Relaxed structures from a DFT study of Mg in place of Ga paired with O in place of N at the 180° domain wall on (21-30) in wurtzite GaN

They can include metastable forms and reference structures, such as a clean host or a free molecule. Learned potentials proposed many of the starting structures, and made any amorphous part.

The defect with the wall at one place (Ga107MgN107O), relaxed in r2SCAN+rVV10:
216
Lattice="10.3488 0 0 0 8.4054 0 -0.0001 2.9988 28.1843" pbc="T T T"
N 2.782 0.242 0.391
N 7.956 0.242 0.392
Ga 4.757 0.259 0.395
Ga 9.931 0.259 0.396
N 0.194 2.029 0.744
Ga 2.17 2.011 0.742
N 5.368 2.029 0.743
Ga 7.344 2.012 0.742
N 2.777 5.655 1.442
Ga 4.757 5.66 1.449
N 7.951 5.655 1.442
Ga 9.931 5.66 1.45
Ga 2.148 7.441 1.745
Ga 7.322 7.441 1.745
N 0.209 7.45 1.76
N 5.383 7.45 1.76
Ga 4.734 2.648 2.446
Ga 9.908 2.648 2.446
N 2.792 2.649 2.455
N 7.966 2.649 2.456
N 0.205 4.44 2.804
Ga 2.149 4.446 2.792
N 5.38 4.44 2.804
Ga 7.323 4.446 2.792
N 2.787 8.05 3.488
Ga 4.734 8.053 3.491
N 7.961 8.05 3.488
Ga 9.908 8.053 3.491
N 0.2 1.446 3.839
Ga 2.149 1.443 3.836
N 5.375 1.447 3.838
Ga 7.323 1.443 3.836
N 2.787 5.044 4.533
Ga 4.735 5.045 4.534
N 7.962 5.044 4.533
Ga 9.909 5.045 4.534
N 0.201 6.846 4.873
Ga 2.151 6.847 4.869
N 5.375 6.847 4.874
Ga 7.325 6.847 4.868
N 2.788 2.045 5.571
Ga 4.737 2.045 5.568
N 7.962 2.045 5.572
Ga 9.911 2.044 5.567
N 0.201 3.844 5.92
Ga 2.15 3.845 5.916
N 5.375 3.845 5.919
Ga 7.324 3.845 5.915
N 2.788 7.447 6.606
Ga 4.737 7.447 6.605
N 7.962 7.447 6.606
Ga 9.911 7.445 6.604
N 0.202 0.84 6.954
Ga 2.152 0.842 6.953
N 5.375 0.842 6.955
Ga 7.323 0.842 6.952
N 2.787 4.445 7.654
Ga 4.737 4.445 7.652
N 7.963 4.444 7.653
Ga 9.912 4.443 7.652
N 0.201 6.247 7.992
Ga 2.15 6.247 7.987
N 5.374 6.248 7.993
Ga 7.321 6.245 7.984
N 2.786 1.441 8.689
Ga 4.735 1.446 8.683
N 7.964 1.439 8.69
Ga 9.913 1.445 8.676
N 0.2 3.24 9.04
Ga 2.149 3.24 9.034
N 5.373 3.242 9.038
Ga 7.319 3.239 9.03
Ga 4.738 6.847 9.73
Ga 9.908 6.842 9.723
N 2.794 6.855 9.721
N 7.967 6.852 9.721
N 0.206 8.637 10.072
Ga 2.156 8.648 10.083
N 5.38 8.645 10.069
Ga 7.315 8.641 10.068
N 2.792 3.844 10.771
Ga 4.732 3.85 10.779
N 7.973 3.838 10.765
Ga 9.911 3.847 10.779
N 0.19 5.637 11.079
Ga 2.18 5.638 11.075
N 5.367 5.636 11.083
Ga 7.344 5.629 11.069
Ga 9.897 9.319 11.726
N 2.784 9.265 11.787
Ga 4.757 9.286 11.78
N 7.956 9.266 11.79
N 0.192 2.638 12.149
Ga 2.174 2.631 12.145
N 5.366 2.648 12.135
Ga 7.334 2.646 12.141
Ga 0.268 6.216 12.915
N 7.427 6.244 12.909
N 2.222 6.267 12.916
Ga 5.435 6.253 12.927
O 9.959 8.001 13.179
Ga 2.878 8.027 13.295
N 4.865 8.036 13.257
Ga 7.919 8.029 13.26
Ga 0.257 3.273 14.01
N 2.238 3.265 13.97
Ga 5.424 3.263 13.991
N 7.399 3.265 13.967
Ga 2.858 5.05 14.291
Ga 8.037 5.042 14.295
N 4.798 5.057 14.285
N 9.975 5.083 14.289
Mg 0.256 8.654 14.984
N 2.278 8.651 14.97
Ga 5.452 8.657 14.995
N 7.418 8.655 14.984
Ga 2.859 2.031 15.327
N 4.815 2.047 15.336
Ga 8.046 2.069 15.338
N 9.951 2.117 15.339
N 2.223 5.648 16.024
N 7.387 5.639 16.021
Ga 5.446 5.652 16.036
Ga 0.271 5.656 16.062
N 4.819 7.45 16.374
Ga 8.048 7.431 16.395
N 9.956 7.399 16.421
Ga 2.857 7.459 16.363
Ga 0.267 2.639 17.064
N 2.221 2.642 17.063
Ga 5.445 2.646 17.078
N 7.386 2.643 17.074
Ga 2.852 4.443 17.41
N 4.803 4.447 17.411
Ga 8.037 4.442 17.415
N 9.983 4.436 17.429
Ga 0.263 8.033 18.102
N 2.22 8.045 18.105
Ga 5.443 8.049 18.112
N 7.386 8.049 18.113
Ga 2.851 9.847 18.451
N 4.802 9.849 18.456
Ga 8.035 9.847 18.454
N 9.982 9.842 18.456
N 2.219 5.045 19.146
Ga 5.445 5.047 19.146
N 7.393 5.047 19.146
Ga 0.268 5.047 19.153
Ga 2.855 6.847 19.489
N 4.805 6.846 19.496
Ga 8.036 6.848 19.495
N 9.983 6.845 19.515
Ga 0.27 10.445 20.184
N 2.22 10.448 20.188
Ga 5.445 10.448 20.186
N 7.394 10.448 20.189
Ga 2.858 3.844 20.529
N 4.808 3.845 20.532
Ga 8.034 3.844 20.53
N 9.982 3.841 20.538
Ga 0.273 7.447 21.233
N 2.223 7.447 21.229
Ga 5.446 7.447 21.226
N 7.394 7.447 21.23
Ga 2.859 9.248 21.571
N 4.809 9.248 21.576
Ga 8.035 9.248 21.573
N 9.983 9.248 21.579
Ga 0.273 4.443 22.266
N 2.223 4.445 22.265
Ga 5.448 4.444 22.263
N 7.396 4.445 22.266
Ga 2.861 6.245 22.61
N 4.81 6.244 22.614
Ga 8.036 6.245 22.611
N 9.985 6.243 22.62
Ga 0.273 9.848 23.309
N 2.224 9.848 23.31
Ga 5.448 9.848 23.307
N 7.398 9.848 23.31
Ga 2.864 3.244 23.644
Ga 8.039 3.244 23.645
N 4.812 3.245 23.652
N 9.986 3.245 23.655
Ga 0.277 6.847 24.345
N 2.225 6.843 24.347
Ga 5.451 6.847 24.342
N 7.399 6.843 24.347
Ga 2.866 8.642 24.685
N 4.813 8.645 24.696
Ga 8.041 8.642 24.686
N 9.988 8.645 24.698
Ga 0.278 3.844 25.388
N 2.221 3.849 25.381
Ga 5.452 3.844 25.386
N 7.395 3.849 25.381
Ga 2.868 5.642 25.732
N 4.809 5.64 25.73
Ga 8.042 5.642 25.733
N 9.984 5.64 25.733
N 2.219 9.245 26.425
N 7.393 9.245 26.425
Ga 0.28 9.254 26.433
Ga 5.454 9.254 26.432
Ga 2.846 11.035 26.728
N 4.826 11.04 26.742
Ga 8.02 11.035 26.729
N 10 11.04 26.744
Ga 0.259 6.278 27.438
N 2.235 6.26 27.442
Ga 5.433 6.278 27.437
N 7.409 6.26 27.442
Ga 2.846 8.031 27.783
N 4.821 8.047 27.793
Ga 8.021 8.031 27.783
N 9.996 8.047 27.794

The defect with the wall at one place (Ga107MgN107O), relaxed in r2SCAN+rVV10:
216
Lattice="10.3488 0 0 0 8.4054 0 -0.0001 2.9988 28.1843" pbc="T T T"
N 2.781 0.243 0.392
N 7.955 0.243 0.393
Ga 4.756 0.259 0.396
Ga 9.931 0.259 0.396
N 0.193 2.03 0.744
Ga 2.17 2.012 0.742
N 5.367 2.03 0.744
Ga 7.343 2.012 0.743
N 2.776 5.656 1.442
Ga 4.756 5.66 1.45
N 7.951 5.656 1.442
Ga 9.93 5.66 1.449
Ga 2.147 7.442 1.745
Ga 7.322 7.442 1.746
N 0.208 7.45 1.76
N 5.383 7.451 1.761
Ga 4.733 2.648 2.447
Ga 9.908 2.648 2.446
N 2.791 2.65 2.456
N 7.966 2.65 2.457
N 0.205 4.441 2.803
Ga 2.149 4.446 2.791
N 5.38 4.441 2.804
Ga 7.323 4.447 2.792
N 2.787 8.051 3.488
Ga 4.734 8.054 3.493
N 7.961 8.051 3.489
Ga 9.908 8.054 3.491
N 0.2 1.447 3.838
Ga 2.149 1.443 3.836
N 5.375 1.447 3.84
Ga 7.323 1.443 3.838
N 2.787 5.046 4.531
Ga 4.735 5.047 4.533
N 7.962 5.046 4.533
Ga 9.909 5.046 4.531
N 0.201 6.847 4.873
Ga 2.151 6.848 4.869
N 5.375 6.848 4.876
Ga 7.325 6.848 4.871
N 2.788 2.045 5.571
Ga 4.737 2.045 5.569
N 7.962 2.045 5.573
Ga 9.911 2.045 5.565
N 0.201 3.845 5.916
Ga 2.15 3.846 5.912
N 5.375 3.846 5.918
Ga 7.324 3.847 5.914
N 2.788 7.448 6.607
Ga 4.737 7.449 6.607
N 7.962 7.449 6.609
Ga 9.911 7.448 6.601
N 0.202 0.842 6.953
Ga 2.152 0.843 6.952
N 5.375 0.844 6.959
Ga 7.324 0.844 6.955
N 2.788 4.445 7.648
Ga 4.737 4.446 7.649
Ga 9.911 4.444 7.644
N 7.963 4.446 7.65
N 0.202 6.246 7.988
Ga 2.152 6.246 7.989
N 5.375 6.247 7.996
Ga 7.323 6.247 7.991
N 2.789 1.443 8.69
Ga 4.74 1.445 8.691
N 7.963 1.445 8.694
Ga 9.912 1.446 8.676
N 0.202 3.244 9.032
Ga 2.151 3.245 9.029
N 5.375 3.248 9.037
Ga 7.322 3.248 9.033
N 2.791 6.845 9.724
Ga 4.739 6.849 9.727
N 7.961 6.846 9.726
Ga 9.906 6.846 9.71
N 0.203 8.642 10.065
Ga 2.153 8.642 10.066
N 5.374 8.649 10.081
Ga 7.319 8.644 10.073
Ga 4.739 3.844 10.775
Ga 9.911 3.84 10.767
N 2.794 3.85 10.762
N 7.969 3.854 10.767
N 0.212 5.642 11.092
Ga 2.156 5.644 11.111
N 5.378 5.644 11.117
Ga 7.32 5.649 11.12
N 2.784 9.248 11.802
N 7.981 9.247 11.815
Ga 4.737 9.26 11.821
Ga 9.9 9.293 11.754
N 0.194 2.634 12.132
Ga 2.174 2.642 12.126
N 5.363 2.636 12.128
Ga 7.343 2.642 12.129
Ga 9.929 6.235 12.789
N 2.758 6.261 12.824
Ga 4.754 6.276 12.832
N 7.975 6.283 12.82
O 0.214 8.029 13.069
Ga 2.271 8.048 13.203
Ga 7.333 8.042 13.188
N 5.361 8.051 13.179
N 2.235 3.249 13.957
Ga 0.258 3.277 13.993
Ga 5.43 3.266 13.979
N 7.399 3.263 13.957
Ga 2.838 5.014 14.33
N 4.812 5.037 14.313
Ga 8.027 5.025 14.328
N 10.012 5.072 14.302
N 2.285 8.644 14.975
Mg 0.219 8.657 15.012
Ga 5.429 8.666 15.04
N 7.42 8.662 15.017
Ga 2.858 2.026 15.318
N 4.806 2.054 15.333
Ga 8.047 2.06 15.332
N 9.952 2.125 15.332
N 2.217 5.645 16.031
N 7.385 5.646 16.026
Ga 5.448 5.65 16.03
Ga 0.269 5.655 16.056
N 4.806 7.441 16.382
Ga 8.047 7.44 16.39
N 9.953 7.391 16.43
Ga 2.853 7.45 16.358
Ga 0.265 2.642 17.059
N 2.221 2.638 17.056
N 7.386 2.648 17.071
Ga 5.446 2.651 17.077
Ga 2.855 4.437 17.417
N 4.804 4.449 17.415
Ga 8.038 4.442 17.419
N 9.982 4.436 17.431
Ga 0.262 8.032 18.107
N 2.219 8.043 18.101
Ga 5.443 8.047 18.118
N 7.385 8.048 18.117
Ga 2.849 9.845 18.447
N 4.801 9.849 18.453
Ga 8.032 9.847 18.451
N 9.98 9.842 18.453
N 2.218 5.044 19.147
Ga 5.444 5.047 19.148
N 7.393 5.048 19.148
Ga 0.267 5.047 19.153
Ga 2.854 6.847 19.489
N 4.803 6.845 19.499
Ga 8.035 6.849 19.497
N 9.982 6.844 19.518
Ga 0.268 10.445 20.182
N 2.219 10.447 20.186
Ga 5.444 10.448 20.185
N 7.393 10.449 20.188
Ga 2.857 3.843 20.53
N 4.807 3.844 20.533
Ga 8.033 3.844 20.531
N 9.981 3.841 20.539
Ga 0.272 7.447 21.235
N 2.222 7.447 21.229
Ga 5.445 7.447 21.228
N 7.393 7.447 21.232
Ga 2.858 9.248 21.57
N 4.808 9.248 21.575
Ga 8.033 9.248 21.572
N 9.982 9.249 21.579
Ga 0.272 4.443 22.266
N 2.221 4.444 22.266
Ga 5.447 4.444 22.264
N 7.395 4.445 22.267
Ga 2.86 6.245 22.61
N 4.809 6.244 22.615
Ga 8.035 6.245 22.613
N 9.984 6.243 22.622
Ga 0.272 9.849 23.309
N 2.223 9.848 23.309
Ga 5.447 9.848 23.307
N 7.397 9.848 23.31
Ga 2.863 3.244 23.645
Ga 8.038 3.244 23.646
N 4.811 3.245 23.653
N 9.985 3.245 23.656
Ga 0.276 6.847 24.346
N 2.224 6.843 24.347
Ga 5.45 6.847 24.343
N 7.398 6.843 24.349
Ga 2.865 8.642 24.685
N 4.812 8.645 24.696
Ga 8.04 8.642 24.686
N 9.987 8.645 24.698
Ga 0.277 3.844 25.389
N 2.22 3.85 25.382
Ga 5.451 3.844 25.387
N 7.394 3.85 25.382
Ga 2.867 5.642 25.733
N 4.808 5.64 25.731
Ga 8.041 5.642 25.734
N 9.983 5.64 25.733
N 2.218 9.245 26.425
N 7.392 9.245 26.425
Ga 0.278 9.254 26.433
Ga 5.453 9.254 26.432
Ga 2.845 11.035 26.729
N 4.825 11.04 26.743
Ga 8.019 11.036 26.73
N 9.999 11.04 26.744
Ga 0.258 6.278 27.439
N 2.234 6.26 27.443
Ga 5.432 6.278 27.438
N 7.408 6.261 27.444
Ga 2.846 8.031 27.782
N 4.821 8.048 27.794
Ga 8.019 8.032 27.783
N 9.995 8.048 27.794

The defect with the wall at one place (Ga107MgN107O), relaxed in r2SCAN+rVV10:
216
Lattice="10.3488 0 0 0 8.4054 0 -0.0001 2.9988 28.1843" pbc="T T T"
N 2.784 0.243 0.394
N 7.959 0.243 0.395
Ga 4.76 0.259 0.398
Ga 9.934 0.259 0.398
N 0.197 2.03 0.746
Ga 2.173 2.012 0.743
N 5.37 2.03 0.745
Ga 7.346 2.013 0.744
N 2.779 5.656 1.444
N 7.954 5.656 1.444
Ga 4.759 5.661 1.452
Ga 9.933 5.661 1.452
Ga 2.151 7.442 1.747
Ga 7.325 7.442 1.748
N 0.211 7.451 1.763
N 5.386 7.451 1.763
Ga 4.736 2.649 2.448
Ga 9.91 2.649 2.447
N 2.794 2.65 2.457
N 7.968 2.651 2.458
N 0.208 4.441 2.806
Ga 2.151 4.447 2.793
N 5.382 4.441 2.806
Ga 7.325 4.447 2.794
N 2.789 8.051 3.491
Ga 4.736 8.055 3.494
N 7.963 8.051 3.491
Ga 9.91 8.054 3.493
N 0.202 1.447 3.839
Ga 2.151 1.444 3.837
N 5.377 1.448 3.841
Ga 7.325 1.444 3.838
N 2.789 5.046 4.534
Ga 4.737 5.047 4.535
N 7.964 5.046 4.534
Ga 9.911 5.047 4.534
N 0.203 6.848 4.875
Ga 2.153 6.848 4.871
N 5.377 6.849 4.878
Ga 7.327 6.849 4.873
N 2.79 2.047 5.571
Ga 4.738 2.046 5.57
N 7.964 2.046 5.573
Ga 9.912 2.046 5.566
N 0.202 3.846 5.92
Ga 2.152 3.847 5.915
N 5.376 3.847 5.921
Ga 7.325 3.848 5.916
N 2.789 7.449 6.609
Ga 4.738 7.449 6.609
N 7.963 7.449 6.611
Ga 9.912 7.448 6.604
N 0.203 0.843 6.953
Ga 2.153 0.844 6.952
N 5.376 0.845 6.958
Ga 7.324 0.845 6.955
Ga 9.912 4.446 7.648
N 2.788 4.446 7.651
Ga 4.738 4.447 7.651
N 7.963 4.447 7.652
N 0.202 6.248 7.994
Ga 2.152 6.247 7.992
N 5.375 6.249 7.999
Ga 7.323 6.248 7.993
N 2.789 1.445 8.688
Ga 4.739 1.446 8.688
N 7.963 1.445 8.692
Ga 9.911 1.446 8.675
N 0.202 3.243 9.036
Ga 2.152 3.245 9.035
N 5.375 3.247 9.038
Ga 7.323 3.248 9.036
N 2.79 6.848 9.728
Ga 4.741 6.849 9.733
N 7.961 6.849 9.731
Ga 9.908 6.846 9.719
N 0.203 8.647 10.065
Ga 2.154 8.648 10.065
Ga 7.32 8.649 10.072
N 5.375 8.653 10.078
N 2.787 3.844 10.768
Ga 4.737 3.848 10.771
N 7.963 3.847 10.769
Ga 9.91 3.842 10.764
N 0.203 5.646 11.104
Ga 2.154 5.643 11.108
N 5.374 5.648 11.121
Ga 7.319 5.646 11.114
N 2.78 9.257 11.799
Ga 4.738 9.256 11.815
N 7.978 9.253 11.812
Ga 9.901 9.29 11.754
N 0.205 2.64 12.165
N 5.376 2.642 12.153
Ga 2.15 2.652 12.169
Ga 7.318 2.652 12.167
N 2.785 6.247 12.842
Ga 9.899 6.206 12.829
N 7.979 6.265 12.848
Ga 4.737 6.253 12.865
O 0.21 8.017 13.059
Ga 2.274 8.049 13.19
N 5.357 8.046 13.171
Ga 7.332 8.047 13.175
N 2.782 3.266 13.867
Ga 4.76 3.279 13.878
N 7.942 3.276 13.857
Ga 9.925 3.305 13.894
Ga 2.173 5.035 14.227
Ga 7.338 5.04 14.225
N 0.201 5.09 14.211
N 5.363 5.056 14.218
N 2.282 8.632 14.966
Mg 0.223 8.654 14.998
Ga 5.433 8.669 15.029
N 7.42 8.651 15.009
Ga 2.834 1.999 15.354
N 4.823 2.036 15.358
Ga 8.04 2.027 15.371
N 9.982 2.106 15.357
N 2.24 5.646 16.058
N 7.4 5.647 16.059
Ga 0.253 5.66 16.096
Ga 5.428 5.66 16.077
Ga 2.858 7.442 16.354
N 4.806 7.449 16.38
Ga 8.051 7.43 16.385
N 9.955 7.398 16.427
Ga 0.274 2.641 17.059
N 2.224 2.64 17.066
Ga 5.452 2.648 17.071
N 7.388 2.648 17.078
Ga 2.862 4.436 17.414
N 4.804 4.44 17.423
Ga 8.045 4.442 17.416
N 9.985 4.429 17.44
Ga 0.268 8.036 18.107
N 2.224 8.044 18.099
N 7.391 8.049 18.115
Ga 5.45 8.052 18.119
Ga 2.858 9.841 18.455
Ga 8.04 9.845 18.458
N 9.987 9.844 18.458
N 4.808 9.851 18.458
Ga 0.275 5.046 19.161
N 2.224 5.041 19.15
Ga 5.453 5.045 19.155
N 7.399 5.045 19.151
Ga 2.858 6.846 19.487
N 4.809 6.845 19.497
Ga 8.04 6.848 19.495
N 9.987 6.844 19.516
Ga 0.274 10.445 20.186
N 2.224 10.447 20.189
Ga 5.45 10.448 20.189
N 7.399 10.449 20.192
Ga 2.862 3.843 20.533
N 4.812 3.843 20.537
Ga 8.039 3.844 20.534
N 9.987 3.84 20.543
Ga 0.277 7.447 21.236
N 2.227 7.446 21.228
Ga 5.45 7.446 21.228
N 7.399 7.446 21.232
Ga 2.864 9.246 21.573
N 4.813 9.247 21.578
Ga 8.039 9.247 21.575
N 9.988 9.248 21.582
Ga 0.277 4.443 22.27
N 2.227 4.444 22.269
Ga 5.452 4.443 22.268
N 7.401 4.445 22.27
Ga 2.865 6.245 22.611
N 4.814 6.244 22.616
Ga 8.04 6.245 22.614
N 9.989 6.243 22.623
Ga 0.277 9.848 23.312
N 2.228 9.847 23.311
Ga 5.452 9.847 23.31
N 7.402 9.848 23.313
Ga 2.868 3.243 23.648
Ga 8.043 3.244 23.649
N 4.815 3.244 23.656
N 9.99 3.244 23.659
Ga 0.28 6.847 24.348
N 2.229 6.843 24.348
Ga 5.455 6.847 24.344
N 7.403 6.843 24.35
Ga 2.87 8.642 24.688
N 4.817 8.645 24.699
Ga 8.044 8.642 24.689
N 9.991 8.645 24.7
Ga 0.281 3.844 25.391
N 2.224 3.849 25.384
Ga 5.456 3.844 25.39
N 7.399 3.849 25.385
Ga 2.871 5.642 25.734
N 4.813 5.64 25.732
Ga 8.045 5.642 25.735
N 9.987 5.64 25.735
N 2.222 9.245 26.427
N 7.396 9.245 26.427
Ga 0.283 9.254 26.436
Ga 5.457 9.254 26.435
Ga 2.849 11.035 26.731
N 4.829 11.04 26.746
Ga 8.023 11.036 26.732
N 10.003 11.04 26.747
Ga 0.262 6.279 27.44
N 2.238 6.26 27.444
Ga 5.436 6.278 27.439
N 7.412 6.261 27.445
Ga 2.849 8.031 27.785
N 4.824 8.048 27.796
Ga 8.023 8.032 27.785
N 9.999 8.048 27.797

The defect with the wall at one place (Ga107MgN107O), relaxed in r2SCAN+rVV10:
216
Lattice="10.3488 0 0 0 8.4054 0 -0.0001 2.9988 28.1843" pbc="T T T"
N 2.785 0.242 0.393
N 7.959 0.243 0.393
Ga 4.761 0.26 0.397
Ga 9.934 0.26 0.398
N 0.197 2.03 0.746
Ga 2.173 2.012 0.743
N 5.371 2.03 0.745
Ga 7.347 2.012 0.743
N 2.779 5.656 1.444
N 7.953 5.656 1.444
Ga 4.759 5.661 1.451
Ga 9.933 5.661 1.452
Ga 2.15 7.442 1.746
Ga 7.324 7.442 1.746
N 0.211 7.451 1.763
N 5.385 7.451 1.762
Ga 4.735 2.649 2.447
Ga 9.909 2.649 2.447
N 2.793 2.651 2.457
N 7.967 2.651 2.457
N 0.206 4.441 2.806
Ga 2.15 4.447 2.792
N 5.38 4.442 2.806
Ga 7.324 4.447 2.793
N 2.787 8.052 3.49
Ga 4.734 8.055 3.493
N 7.961 8.052 3.49
Ga 9.908 8.055 3.492
N 0.2 1.448 3.84
Ga 2.148 1.444 3.836
N 5.374 1.448 3.84
Ga 7.323 1.444 3.838
N 2.786 5.047 4.533
Ga 4.733 5.048 4.534
N 7.96 5.047 4.534
Ga 9.907 5.047 4.534
N 0.199 6.848 4.875
Ga 2.149 6.849 4.87
N 5.373 6.849 4.876
Ga 7.323 6.849 4.871
N 2.785 2.048 5.571
Ga 4.734 2.047 5.568
N 7.96 2.047 5.573
Ga 9.908 2.047 5.566
N 0.198 3.846 5.92
Ga 2.147 3.848 5.915
N 5.372 3.847 5.92
Ga 7.321 3.848 5.916
N 7.958 7.45 6.609
Ga 9.907 7.449 6.603
N 2.784 7.45 6.608
Ga 4.733 7.45 6.606
N 0.197 0.844 6.954
Ga 2.147 0.846 6.95
N 5.371 0.846 6.957
Ga 7.319 0.845 6.954
Ga 4.732 4.448 7.65
Ga 9.905 4.447 7.648
N 2.783 4.448 7.651
N 7.957 4.447 7.653
N 0.196 6.249 7.992
Ga 2.146 6.249 7.989
N 5.369 6.25 7.995
Ga 7.317 6.249 7.991
N 2.782 1.447 8.686
Ga 4.733 1.448 8.686
N 7.956 1.446 8.692
Ga 9.903 1.449 8.675
N 0.195 3.246 9.037
Ga 2.145 3.247 9.034
N 5.369 3.248 9.038
Ga 7.317 3.248 9.038
Ga 4.732 6.85 9.727
N 7.953 6.85 9.726
Ga 9.898 6.848 9.716
N 2.781 6.851 9.725
N 0.195 8.648 10.068
Ga 7.313 8.649 10.076
Ga 2.146 8.651 10.064
N 5.366 8.653 10.075
N 2.781 3.848 10.768
Ga 4.734 3.846 10.774
N 7.956 3.848 10.773
Ga 9.903 3.844 10.768
Ga 2.146 5.647 11.103
N 0.195 5.653 11.103
N 5.365 5.651 11.114
Ga 7.311 5.651 11.111
N 7.96 9.243 11.814
N 2.769 9.256 11.798
Ga 4.732 9.26 11.806
Ga 9.883 9.298 11.75
N 0.193 2.646 12.168
N 5.37 2.647 12.158
Ga 7.316 2.648 12.167
Ga 2.143 2.655 12.161
Ga 9.884 6.199 12.827
N 2.774 6.252 12.838
N 7.964 6.266 12.84
Ga 4.731 6.247 12.856
O 0.232 8.027 13.085
Ga 2.218 8.048 13.186
N 5.348 8.049 13.186
Ga 7.3 8.054 13.23
N 2.802 3.256 13.879
Ga 4.737 3.26 13.91
N 7.961 3.253 13.891
Ga 9.903 3.274 13.932
Ga 2.164 5.037 14.212
Ga 7.34 5.041 14.214
N 0.187 5.083 14.203
N 5.36 5.051 14.208
N 7.907 8.649 14.909
N 2.736 8.663 14.904
Ga 4.754 8.687 14.92
Mg 9.98 8.679 14.917
Ga 7.352 2.01 15.261
N 0.218 2.135 15.263
Ga 2.152 2.058 15.259
N 5.355 2.054 15.261
N 2.237 5.631 16.047
N 7.407 5.647 16.048
Ga 0.256 5.653 16.088
Ga 5.436 5.673 16.061
Ga 2.826 7.41 16.408
N 4.8 7.439 16.395
Ga 8.06 7.423 16.389
N 10.003 7.385 16.45
N 2.259 2.644 17.109
N 7.412 2.65 17.095
Ga 0.265 2.653 17.108
Ga 5.436 2.66 17.11
Ga 2.874 4.431 17.413
Ga 8.045 4.437 17.405
N 9.981 4.432 17.438
N 4.813 4.453 17.416
Ga 0.277 8.032 18.116
N 2.226 8.047 18.12
N 7.402 8.047 18.107
Ga 5.464 8.051 18.102
Ga 8.047 9.843 18.447
Ga 2.874 9.841 18.458
N 4.818 9.842 18.462
N 9.99 9.835 18.465
N 2.232 5.046 19.149
N 7.407 5.045 19.147
Ga 0.281 5.05 19.162
Ga 5.462 5.051 19.154
Ga 2.871 6.843 19.5
N 4.82 6.85 19.495
Ga 8.047 6.846 19.494
N 9.993 6.843 19.526
Ga 0.284 10.443 20.193
N 2.233 10.444 20.195
Ga 5.462 10.447 20.193
N 7.409 10.445 20.19
Ga 2.868 3.841 20.531
N 4.819 3.843 20.532
Ga 8.046 3.842 20.529
N 9.995 3.839 20.541
Ga 0.284 7.445 21.241
N 2.234 7.446 21.235
Ga 5.459 7.447 21.227
N 7.406 7.446 21.23
Ga 2.871 9.247 21.578
N 4.82 9.247 21.579
Ga 8.046 9.246 21.574
N 9.995 9.246 21.585
Ga 0.283 4.442 22.27
N 2.233 4.443 22.268
Ga 5.458 4.443 22.265
N 7.407 4.443 22.266
Ga 2.872 6.243 22.615
N 4.821 6.244 22.615
Ga 8.046 6.244 22.612
N 9.994 6.241 22.626
Ga 0.283 9.847 23.314
N 2.233 9.847 23.315
Ga 5.458 9.847 23.311
N 7.408 9.847 23.312
Ga 2.873 3.243 23.648
Ga 8.047 3.243 23.647
N 4.821 3.244 23.654
N 9.995 3.244 23.659
Ga 0.285 6.846 24.35
Ga 5.459 6.846 24.343
N 7.407 6.842 24.349
N 2.233 6.842 24.35
Ga 2.874 8.641 24.689
N 4.821 8.644 24.698
Ga 8.049 8.641 24.688
N 9.996 8.644 24.701
Ga 0.285 3.844 25.391
N 2.228 3.849 25.384
Ga 5.459 3.844 25.389
N 7.402 3.849 25.383
Ga 2.874 5.641 25.736
N 4.816 5.64 25.732
Ga 8.048 5.641 25.735
N 9.99 5.639 25.736
N 2.224 9.245 26.427
N 7.399 9.245 26.427
Ga 0.285 9.254 26.437
Ga 5.46 9.254 26.435
Ga 2.852 11.035 26.731
N 4.832 11.04 26.745
Ga 8.026 11.035 26.73
N 10.006 11.04 26.747
Ga 0.264 6.279 27.441
N 2.24 6.26 27.445
Ga 5.438 6.279 27.439
N 7.414 6.26 27.444
Ga 2.851 8.031 27.785
N 4.826 8.048 27.796
Ga 8.025 8.031 27.785
N 10 8.048 27.797
